Relaxed surfaces of YBiO4 (Pbcm)

Miller indices refer to the conventional cell with roughly a = 5.2 Å, b = 7.6 Å, c = 7.7 Å. A slab's termination, or an adsorbate's site, needn't be the most stable one. Unless it was free, the lattice is the bulk crystal's, which may come from another functional.

A (102) slab (16 Bi, 64 O and 16 Y atoms), relaxed in r2SCAN+rVV10:
96
Lattice="7.5771 0 0 0 12.9282 0 0 0 26.7536" pbc="T T F"
O 0.125 1.744 7.57
O 5.051 4.99 7.556
O 3.664 8.209 7.57
O 6.314 11.454 7.556
O 2.131 4.553 8.033
O 1.658 11.017 8.033
O 3.786 1.762 8.055
O 0.002 8.226 8.055
Y 5.746 0.534 8.531
Y 5.62 6.998 8.531
Bi 0.255 3.553 8.607
Bi 3.963 3.728 8.648
Bi 3.534 10.017 8.607
Bi 7.403 10.192 8.648
Y 1.944 0.464 8.68
O 7.48 5.593 8.745
Y 1.844 6.929 8.68
O 3.885 12.057 8.745
O 5.972 2.879 9.364
O 5.394 9.343 9.364
O 1.539 2.426 9.711
O 3.81 6.183 9.665
O 2.249 8.89 9.711
O 7.555 12.647 9.665
O 5.143 0.732 10.725
O 3.753 3.712 10.725
O 6.223 7.196 10.725
O 0.035 10.176 10.725
O 2.23 0.28 11.061
O 1.558 6.744 11.061
O 0.076 4.063 11.272
O 3.712 10.527 11.272
Y 5.735 2.759 11.713
Bi 3.602 5.899 11.684
Y 5.63 9.223 11.713
Bi 0.186 12.363 11.684
Y 1.885 2.683 11.853
Bi 7.379 5.996 11.874
Y 1.903 9.147 11.853
Bi 3.987 12.46 11.874
O 7.537 1.396 12.203
O 3.828 7.86 12.203
O 5.4 5.13 12.471
O 5.966 11.594 12.471
O 3.873 1.82 12.836
O 2.43 4.693 12.812
O 7.492 8.284 12.836
O 1.358 11.157 12.812
O 6.219 3.001 13.942
O 0.085 5.874 13.918
O 5.147 9.465 13.942
O 3.704 12.338 13.918
O 1.611 2.565 14.283
O 2.177 9.029 14.283
O 3.749 6.298 14.551
O 0.04 12.762 14.551
Bi 3.59 1.699 14.879
Y 5.674 5.011 14.901
Bi 0.198 8.163 14.879
Y 5.692 11.475 14.901
Y 1.947 4.936 15.04
Y 1.842 11.4 15.04
Bi 7.391 1.795 15.07
Bi 3.975 8.259 15.07
O 3.865 3.631 15.481
O 7.501 10.095 15.481
O 5.347 0.95 15.693
O 6.019 7.414 15.693
O 2.434 0.498 16.029
O 7.542 3.982 16.029
O 1.354 6.962 16.029
O 3.824 10.447 16.029
O 5.328 5.268 17.043
O 6.038 11.732 17.043
O 0.022 1.511 17.089
O 3.767 7.975 17.089
O 2.183 4.815 17.389
O 1.605 11.279 17.389
O 3.692 2.101 18.009
O 0.097 8.565 18.009
Y 5.633 0.766 18.073
Bi 0.174 3.966 18.106
Bi 4.044 4.142 18.147
Y 5.733 7.23 18.073
Bi 3.614 10.43 18.106
Bi 7.322 10.606 18.147
Y 1.831 0.696 18.223
Y 1.957 7.16 18.223
O 5.919 3.141 18.721
O 7.575 5.933 18.699
O 5.446 9.605 18.721
O 3.791 12.397 18.699
O 1.263 2.704 19.198
O 3.913 5.95 19.184
O 2.526 9.168 19.198
O 7.452 12.414 19.184

A (110) slab (12 Bi, 48 O and 12 Y atoms), relaxed in r2SCAN+rVV10 with the first 30 atoms held:
72
Lattice="7.6972 0 0 0 9.1862 0 0 0 28.8494" pbc="T T F"
O 5.773 0.592 11.934
Bi 5.773 7.472 12.206
O 1.924 0.074 12.289
O 5.773 5.421 12.277
Bi 1.924 7.209 12.359
O 1.924 4.903 12.632
Y 0 1.153 13.307
Y 3.849 1.153 13.307
O 4.234 3.448 13.388
O 7.311 3.448 13.388
O 4.234 8.03 13.373
O 7.311 8.03 13.373
O 1.924 2.193 13.95
Bi 5.773 4.334 14.33
O 1.924 7.053 14.34
O 5.773 1.378 14.509
Bi 1.924 4.097 14.519
O 5.773 6.238 14.899
O 0.386 0.401 15.477
O 3.463 0.401 15.477
O 0.386 4.983 15.461
O 3.463 4.983 15.461
Y 0 7.278 15.542
Y 3.849 7.278 15.542
O 5.773 3.529 16.218
Bi 5.773 1.222 16.49
Bi 1.924 0.959 16.643
O 1.924 3.011 16.573
O 5.773 8.357 16.561
O 1.924 7.839 16.916
O 5.773 6.902 7.596
Bi 5.773 4.752 7.872
O 1.924 6.892 8.037
O 1.924 8.274 8.204
Y 4.008 7.418 8.888
Y 7.537 7.418 8.888
O 4.151 0.586 8.999
O 7.395 0.586 8.999
O 4.205 5.218 9.094
O 7.341 5.218 9.094
Bi 5.773 1.284 10.04
O 1.924 3.61 9.99
O 5.773 3.311 10.091
Bi 1.924 1.52 10.168
O 5.773 7.791 10.207
Y 0.038 4.332 11.09
Y 3.811 4.332 11.09
O 0.434 6.745 11.056
O 3.414 6.745 11.056
O 0.228 2.04 11.254
O 3.62 2.04 11.254
O 4.077 6.391 17.596
O 7.469 6.391 17.596
O 4.283 1.686 17.794
O 7.263 1.686 17.794
Y 3.887 4.1 17.759
Y 7.659 4.1 17.759
O 1.924 0.64 18.643
Bi 5.773 6.911 18.682
O 1.924 5.12 18.759
Bi 1.924 7.147 18.809
O 5.773 4.822 18.859
O 0.356 3.213 19.755
O 3.492 3.213 19.755
O 0.303 7.845 19.85
O 3.546 7.845 19.85
Y 0.16 1.014 19.962
Y 3.689 1.014 19.962
O 5.773 0.158 20.645
O 5.773 1.539 20.813
Bi 1.924 3.68 20.977
O 1.924 1.529 21.253

A (110) slab (12 Bi, 48 O and 12 Y atoms), relaxed in r2SCAN+rVV10 with the first 30 atoms held:
72
Lattice="7.6972 0 0 0 9.1862 0 0 0 28.8494" pbc="T T F"
O 5.773 0.592 11.934
Bi 5.773 7.472 12.206
O 1.924 0.074 12.289
O 5.773 5.421 12.277
Bi 1.924 7.209 12.359
O 1.924 4.903 12.632
Y 0 1.153 13.307
Y 3.849 1.153 13.307
O 4.234 3.448 13.388
O 7.311 3.448 13.388
O 4.234 8.03 13.373
O 7.311 8.03 13.373
O 1.924 2.193 13.95
Bi 5.773 4.334 14.33
O 1.924 7.053 14.34
O 5.773 1.378 14.509
Bi 1.924 4.097 14.519
O 5.773 6.238 14.899
O 0.386 0.401 15.477
O 3.463 0.401 15.477
O 0.386 4.983 15.461
O 3.463 4.983 15.461
Y 0 7.278 15.542
Y 3.849 7.278 15.542
O 5.773 3.529 16.218
Bi 5.773 1.222 16.49
Bi 1.924 0.959 16.643
O 1.924 3.011 16.573
O 5.773 8.357 16.561
O 1.924 7.839 16.916
O 5.773 6.865 7.602
Bi 5.773 4.713 7.882
O 1.924 6.862 7.951
O 1.924 8.224 8.216
Y 4.006 7.396 8.887
Y 7.54 7.396 8.887
O 4.167 0.556 8.986
O 7.379 0.556 8.986
O 4.195 5.195 9.092
O 7.351 5.195 9.092
Bi 5.773 1.271 10.034
O 1.924 3.632 10.035
Bi 1.924 1.519 10.147
O 5.773 3.301 10.067
O 5.773 7.772 10.206
Y 0.034 4.326 11.107
Y 3.815 4.326 11.107
O 0.435 6.739 11.054
O 3.413 6.739 11.054
O 0.221 2.039 11.243
O 3.628 2.039 11.243
O 4.069 6.393 17.606
O 7.476 6.393 17.606
Y 3.882 4.105 17.743
Y 7.664 4.105 17.743
O 4.284 1.692 17.795
O 7.262 1.692 17.795
O 1.924 0.659 18.643
Bi 5.773 6.913 18.702
O 5.773 4.799 18.815
O 1.924 5.13 18.783
Bi 1.924 7.16 18.815
O 0.347 3.236 19.757
O 3.502 3.236 19.757
O 0.319 7.876 19.864
O 3.53 7.876 19.864
Y 0.157 1.035 19.962
Y 3.692 1.035 19.962
O 5.773 0.207 20.634
O 5.773 1.569 20.898
Bi 1.924 3.718 20.967
O 1.924 1.566 21.247

A (120) slab (16 Bi, 64 O and 16 Y atoms), relaxed in r2SCAN+rVV10 with the first 44 atoms held:
96
Lattice="7.6972 0 0 0 12.8571 0 0 0 26.7649" pbc="T T F"
O 0.386 0.815 11.054
O 3.463 0.815 11.054
O 4.234 7.188 11.131
O 7.311 7.188 11.131
O 1.924 3.641 11.218
O 5.773 10.322 11.625
Bi 5.773 1.926 11.736
Bi 5.773 8.337 11.723
Y 0 4.997 11.819
Y 3.849 4.997 11.819
Y 0 11.517 11.885
Y 3.849 11.517 11.885
Bi 1.924 1.73 11.968
Bi 1.924 8.176 11.981
O 1.924 6.192 12.079
O 5.773 0.016 12.486
O 4.234 2.842 12.65
O 7.311 2.842 12.65
O 0.386 9.326 12.573
O 3.463 9.326 12.573
O 5.773 5.609 12.877
O 1.924 12.503 12.993
O 5.773 8.206 13.771
O 1.924 2.243 13.888
O 0.386 5.011 14.115
O 3.463 5.011 14.115
O 4.234 11.383 14.191
O 7.311 11.383 14.191
O 1.924 7.836 14.279
O 5.773 1.661 14.686
Bi 5.773 6.122 14.797
Bi 5.773 12.533 14.784
Y 0 2.856 14.946
Y 3.849 2.856 14.946
Y 0 9.193 14.879
Y 3.849 9.193 14.879
Bi 1.924 5.926 15.029
Bi 1.924 12.372 15.042
O 1.924 10.387 15.14
O 5.773 4.212 15.547
O 0.386 0.665 15.634
O 3.463 0.665 15.634
O 4.234 7.037 15.711
O 7.311 7.037 15.711
O 5.773 12.425 7.581
O 1.924 6.082 7.784
O 4.192 3.032 7.955
O 7.354 3.032 7.955
O 0.309 9.469 7.997
O 3.54 9.469 7.997
O 5.773 6.114 8.221
O 1.924 12.419 8.189
Y 0.005 0.798 8.74
Y 3.844 0.798 8.74
Bi 5.773 4.093 8.668
Bi 5.773 10.664 8.672
O 1.924 2.115 8.796
Bi 1.924 4.181 8.774
Y 0.053 7.256 8.826
Y 3.796 7.256 8.826
Bi 1.924 10.454 8.833
O 5.773 8.653 9.305
O 0.273 5.11 9.592
O 3.576 5.11 9.592
O 4.22 11.552 9.657
O 7.326 11.552 9.657
O 5.773 1.448 9.762
O 1.924 8.168 9.878
O 5.773 4.015 10.73
O 1.924 10.781 10.833
O 5.773 9.929 15.931
O 1.924 3.837 16.035
O 5.773 12.541 16.886
O 1.924 6.405 17.003
O 0.371 9.157 17.108
O 3.477 9.157 17.108
O 4.121 2.742 17.173
O 7.425 2.742 17.173
O 1.924 12.056 17.46
Y 3.901 0.596 17.939
Y 7.644 0.596 17.939
Bi 5.773 10.255 17.932
Bi 5.773 3.671 17.991
O 5.773 5.737 17.969
Y 3.854 7.055 18.024
Y 7.692 7.055 18.024
Bi 1.924 3.759 18.096
Bi 1.924 10.045 18.093
O 1.924 1.738 18.544
O 5.773 8.29 18.576
O 0.343 4.82 18.81
O 3.505 4.82 18.81
O 4.158 11.24 18.767
O 7.388 11.24 18.767
O 5.773 1.77 18.981
O 1.924 8.284 19.184

A (102) slab (24 Bi, 96 O and 24 Y atoms), relaxed in r2SCAN+rVV10 with the first 48 atoms held:
144
Lattice="7.5771 0 0 0 12.9282 0 0 0 32.9379" pbc="T T F"
O 0.047 5.814 13.834
O 3.741 12.278 13.834
O 6.177 2.994 14.009
O 5.189 9.458 14.009
O 1.58 2.637 14.274
O 2.208 9.101 14.274
O 3.741 6.273 14.454
O 0.047 12.737 14.454
Bi 3.637 1.77 14.916
Bi 7.426 1.752 14.929
Y 5.683 5.038 14.889
Bi 0.152 8.234 14.916
Bi 3.94 8.216 14.929
Y 5.683 11.502 14.889
Y 1.894 4.947 14.957
Y 1.894 11.411 14.957
O 3.836 3.712 15.392
O 7.53 10.176 15.392
O 5.369 0.885 15.572
O 5.997 7.349 15.572
O 2.388 0.528 15.837
O 1.4 6.992 15.837
O 7.53 4.172 16.011
O 3.836 10.636 16.011
O 0.047 1.641 16.926
O 3.741 8.105 16.926
O 5.189 5.285 17.101
O 6.177 11.749 17.101
O 2.208 4.928 17.366
O 1.58 11.392 17.366
O 3.741 2.101 17.546
O 0.047 8.565 17.546
Y 1.894 0.775 18.049
Y 5.683 0.866 17.981
Bi 3.94 4.043 18.022
Bi 0.152 4.061 18.008
Y 1.894 7.239 18.049
Y 5.683 7.33 17.981
Bi 3.637 10.525 18.008
Bi 7.426 10.507 18.022
O 7.53 6.004 18.484
O 3.836 12.468 18.484
O 5.997 3.176 18.664
O 5.369 9.64 18.664
O 1.4 2.819 18.929
O 2.388 9.283 18.929
O 7.53 -0.001 19.104
O 3.836 6.463 19.104
O 0.115 1.754 7.575
O 5.033 4.999 7.555
O 3.673 8.219 7.575
O 6.332 11.463 7.555
O 3.782 1.756 8.036
O 2.122 4.555 8.046
O 0.006 8.22 8.036
O 1.667 11.019 8.046
Y 5.748 0.541 8.523
Y 5.618 7.005 8.523
Bi 0.246 3.554 8.635
Bi 3.956 3.719 8.638
Bi 3.542 10.018 8.635
Bi 7.41 10.183 8.638
Y 1.94 0.464 8.667
Y 1.849 6.928 8.667
O 7.471 5.597 8.754
O 3.894 12.061 8.754
O 5.954 2.872 9.363
O 5.412 9.336 9.363
O 1.546 2.414 9.704
O 3.816 6.2 9.671
O 2.243 8.878 9.704
O 7.549 12.664 9.671
O 5.147 0.743 10.728
O 3.749 3.705 10.71
O 6.219 7.207 10.728
O 0.039 10.169 10.71
O 2.231 0.295 11.041
O 1.558 6.759 11.041
O 0.062 4.041 11.22
O 3.727 10.505 11.22
Y 5.708 2.769 11.722
Bi 3.607 5.911 11.682
Y 5.657 9.233 11.722
Bi 0.182 12.375 11.682
Y 1.901 2.68 11.842
Bi 7.383 5.976 11.829
Y 1.887 9.144 11.842
Bi 3.983 12.44 11.829
O 7.531 1.413 12.238
O 3.834 7.877 12.238
O 5.388 5.106 12.447
O 5.978 11.57 12.447
O 2.388 4.708 12.749
O 1.4 11.172 12.749
O 3.858 1.839 12.861
O 7.508 8.304 12.861
O 3.719 3.974 20.077
O 0.07 10.438 20.077
O 5.189 1.105 20.189
O 6.177 7.569 20.189
O 2.19 0.707 20.491
O 1.599 7.172 20.491
O 0.046 4.4 20.7
O 3.743 10.864 20.7
Y 5.676 3.133 21.096
Bi 3.594 6.301 21.109
Y 5.69 9.597 21.096
Bi 0.194 12.765 21.109
Y 1.869 3.044 21.216
Y 1.92 9.508 21.216
Bi 7.396 6.366 21.256
Bi 3.97 12.83 21.256
O 7.515 1.772 21.717
O 3.85 8.236 21.717
O 5.346 5.518 21.897
O 6.02 11.982 21.897
O 3.828 2.108 22.228
O 2.43 5.07 22.21
O 7.538 8.572 22.228
O 1.358 11.534 22.21
O 6.031 3.399 23.234
O 5.334 9.863 23.234
O 0.028 6.077 23.267
O 3.761 12.541 23.267
O 1.623 2.941 23.575
O 2.166 9.405 23.575
O 0.106 0.216 24.184
O 3.683 6.68 24.184
Bi 3.621 2.094 24.3
Bi 7.331 2.259 24.303
Y 5.637 5.349 24.271
Bi 0.167 8.558 24.3
Bi 4.035 8.723 24.303
Y 5.729 11.813 24.271
Y 1.83 5.272 24.415
Y 1.959 11.736 24.415
O 5.456 1.258 24.892
O 3.795 4.057 24.902
O 5.91 7.722 24.892
O 7.571 10.521 24.902
O 2.544 0.814 25.383
O 7.462 4.058 25.363
O 1.245 7.278 25.383
O 3.904 10.523 25.363
